Relaxed structures: Hg0.375Zn0.625S0.25Te0.75/MgS on ZnSe0.55Te0.45(001)

Each layer is strained to the substrate's lattice, and an alloy is one quasirandom cell.

Bulk Hg0.375Zn0.625S0.25Te0.75, strained in its (001) plane (6 Hg, 4 S, 12 Te and 10 Zn atoms), relaxed in r2SCAN+rVV10:
32
Lattice="8.2661 0 0 0 8.2661 0 0 0 12.7332" pbc="T T T"
Zn 4.076 4.346 0.658
Hg 4.104 8.236 0.678
Hg 0.004 4.115 0.836
Hg 8.247 0.014 0.913
Te 2.218 4.184 2.514
Te 6.022 4.194 2.465
Te 2.127 8.228 2.635
Te 6.105 8.225 2.627
Zn 2.113 2.092 4.057
Zn 6.112 2.106 4.061
Zn 2.274 6.186 4.209
Zn 5.996 6.173 4.234
Te 0.023 6.153 5.534
Te 8.263 2.128 5.569
Te 4.101 2.019 5.712
S 4.109 6.267 5.678
Zn 4.056 4.317 6.954
Zn 0.09 4.17 7.156
Zn 4.112 8.12 7.262
Hg 0.042 8.239 7.379
Te 6.151 4.188 8.467
S 6.019 8.11 8.596
Te 2.142 4.162 8.725
S 2.276 8.178 8.808
Hg 6.155 1.92 10.042
Zn 2.168 1.876 10.086
Zn 2.277 6.311 10.273
Hg 6.053 6.181 10.376
Te 0.102 2.009 11.705
Te 0.136 6.247 11.774
Te 4.062 2.211 11.852
S 3.99 6.151 11.896

A superlattice of the two layers (9 Hg, 24 Mg, 29 S, 19 Te and 15 Zn atoms), relaxed in r2SCAN:
96
Lattice="8.2661 0 0 0 8.2661 0 0 0 35.1772" pbc="T T T"
Zn 4.153 4.123 0.746
Hg 4.16 0.04 0.752
Hg 8.24 8.212 0.775
Hg 8.263 4.17 0.937
Te 2.237 4.137 2.539
Te 6.044 4.152 2.576
Te 2.084 8.21 2.575
Te 6.185 8.228 2.643
Zn 2.097 2.036 4.062
Zn 6.179 2.069 4.132
Zn 2.277 6.178 4.187
Zn 5.988 6.178 4.252
Te 0.031 6.144 5.534
Te 0.034 2.088 5.636
Te 4.105 1.98 5.697
S 4.097 6.252 5.678
Zn 4.055 4.28 6.945
Zn 0.092 4.167 7.166
Zn 4.111 8.106 7.268
Hg 0.047 8.19 7.431
Te 6.146 4.162 8.47
S 6.012 8.089 8.607
Te 2.147 4.149 8.727
S 2.284 8.168 8.822
Zn 2.162 1.87 10.101
Hg 6.145 1.897 10.063
Zn 2.271 6.294 10.274
Hg 6.025 6.148 10.39
Te 0.099 1.999 11.711
Te 0.122 6.278 11.759
Te 4.049 2.19 11.87
S 3.968 6.143 11.904
Zn 4.046 4.337 13.397
Hg 4.067 8.216 13.443
Hg 0.007 4.14 13.526
Hg 0 0.017 13.677
Te 6.026 4.219 15.146
Te 2.184 4.204 15.243
Te 2.12 8.233 15.43
Te 6.096 8.242 15.352
Zn 6.12 2.154 16.743
Zn 2.092 2.137 16.811
Zn 6.007 6.169 16.929
Zn 2.215 6.164 16.994
Te 8.225 2.123 18.296
Te 8.229 6.182 18.338
Te 4.13 2.111 18.4
S 4.129 6.193 18.388
Mg 4.131 8.118 19.923
Mg 4.131 4.321 19.978
Mg 8.249 0.022 20.058
Mg 8.25 4.148 20.13
S 2.093 8.253 21.321
S 6.154 8.251 21.339
S 2.097 4.181 21.365
S 6.15 4.18 21.382
Mg 2.105 2.072 22.641
Mg 6.152 2.072 22.652
Mg 2.068 6.229 22.712
Mg 6.188 6.227 22.723
S 8.265 2.078 23.924
S 4.126 2.078 24.014
S 4.126 6.218 24.036
S 8.265 6.218 24.007
Mg 0 0.037 25.299
Mg 4.132 0.022 25.346
Mg 0.001 4.126 25.296
Mg 4.132 4.141 25.343
S 2.052 0.02 26.63
S 6.214 0.02 26.63
S 2.051 4.138 26.64
S 6.216 4.138 26.639
Mg 2.056 2.073 27.967
Mg 6.216 2.073 27.97
Mg 2.054 6.218 27.952
Mg 6.218 6.217 27.954
S 4.135 6.219 29.249
S 0.005 2.058 29.301
S 4.135 2.065 29.255
S 0.005 6.228 29.29
Mg 4.136 0.009 30.593
Mg 0.009 4.147 30.59
Mg 4.134 4.141 30.561
Mg 0.009 0.005 30.659
S 6.177 0.008 31.946
S 2.082 4.136 31.884
S 6.195 4.136 31.868
S 2.101 0.009 31.959
Mg 6.209 2.102 33.235
Mg 2.108 6.176 33.244
Mg 6.172 6.173 33.225
Mg 2.073 2.101 33.253
S 0.001 2.094 34.533
S 0 6.156 34.454
S 4.15 2.22 34.564
S 4.149 6.069 34.595
